Relaxed structures: P63/mmc Nb2AlC(0001) on P-3c1 Mg4Ta2O9(0001)

3 cells of Nb2AlC(0001) on 1 of Mg4Ta2O9(0001), with [1-100] along [11-20]; the film is strained by −4.2% and −4.2% in the plane and +2.9% along its normal. The learned potential PET-MAD placed the film on the substrate, for up to three pairs of terminations. DFT then relaxed up to 6 Å on each side of the interface, with the rest of the substrate held and the rest of the film rigid, and the same atoms of each slab alone.

The interface (6 Al, 6 C, 12 Mg, 12 Nb, 27 O and 6 Ta atoms), relaxed in r2SCAN+rVV10:
69
Lattice="5.1353 0 0 -2.5676 4.4473 0 0 0 46.08" pbc="T T F"
Mg 0 2.961 6.526
O 1.677 0.121 6.914
O 4.188 1.387 6.911
O 1.836 2.927 6.914
Ta 2.567 4.443 7.744
Mg 2.567 1.479 8.276
O 0.747 1.298 9.23
O 3.316 3.148 9.232
O 1.068 4.444 9.23
Mg -0.001 2.964 10.099
Ta 0 0 10.725
O -0.748 1.55 11.544
O 1.6 3.025 11.544
O -0.851 4.32 11.544
Mg 2.568 1.482 12.498
Mg 0 2.965 12.948
O 3.419 0.127 13.902
O 0.968 1.423 13.902
O 3.316 2.897 13.902
Ta 0 0 14.711
Mg 2.568 1.482 15.38
O 1.486 0 16.213
O -0.743 1.287 16.213
O 1.825 3.161 16.213
Mg 0 2.965 17.046
Ta 0 0 17.714
O 0.748 1.55 18.524
O -1.6 3.025 18.524
O 0.851 4.32 18.524
Mg 2.568 1.482 19.477
Mg 0 2.965 19.928
O 1.716 0.127 20.882
O 4.167 1.423 20.882
O 1.819 2.897 20.882
Ta 0 0 21.813
Mg 2.567 1.482 22.082
O 3.605 0.134 23.238
O 0.881 1.258 23.238
O 3.214 3.055 23.238
Mg -0.002 2.965 24.029
Mg 2.566 1.483 24.544
Ta -0.001 0.002 25.051
O -0.861 1.679 25.383
O 1.543 2.866 25.383
O -0.686 4.352 25.383
Nb 1.692 0.001 27.543
Nb 4.285 1.466 27.541
Nb 1.72 2.98 27.536
C 5.134 0.001 28.833
C 2.566 1.481 28.831
C -0.003 2.964 28.815
Nb 0.852 1.482 30.129
Nb 3.422 2.965 30.13
Nb 0.854 4.446 30.131
Al 1.71 0.001 32.422
Al 4.277 1.484 32.422
Al 1.71 2.966 32.422
Nb 0.855 1.481 34.71
Nb 3.423 2.964 34.71
Nb 0.855 4.446 34.71
C 2.565 1.48 36.011
C -0.003 2.962 36.011
C 2.565 4.445 36.011
Nb 4.276 1.482 37.296
Nb 1.709 2.964 37.296
Nb -0.859 4.447 37.296
Al 3.424 0.006 39.569
Al 0.856 1.489 39.569
Al -1.711 2.971 39.569

The strained slab of P63/mmc Nb2AlC(0001) alone (6 Al, 6 C and 12 Nb atoms), relaxed in r2SCAN+rVV10:
24
Lattice="5.1353 0 0 -2.5676 4.4473 0 0 0 25.6" pbc="T T F"
Nb 1.715 0.014 6.783
Nb -0.853 1.497 6.783
Nb 1.715 2.979 6.783
C -0.002 0.006 8.044
C 2.565 1.488 8.044
C -0.002 2.97 8.044
Nb 0.848 1.477 9.354
Nb 3.415 2.96 9.354
Nb 0.848 4.442 9.354
Al 1.707 0.002 11.655
Al 4.275 1.485 11.655
Al 1.707 2.967 11.655
Nb 3.42 0 13.943
Nb 0.853 1.482 13.943
Nb 3.42 2.965 13.943
C 2.562 1.481 15.244
C -0.005 2.963 15.244
C 2.562 4.446 15.244
Nb 1.706 0 16.529
Nb 4.274 1.483 16.529
Nb 1.706 2.965 16.529
Al 3.421 0.007 18.802
Al 0.854 1.49 18.802
Al -1.714 2.972 18.802
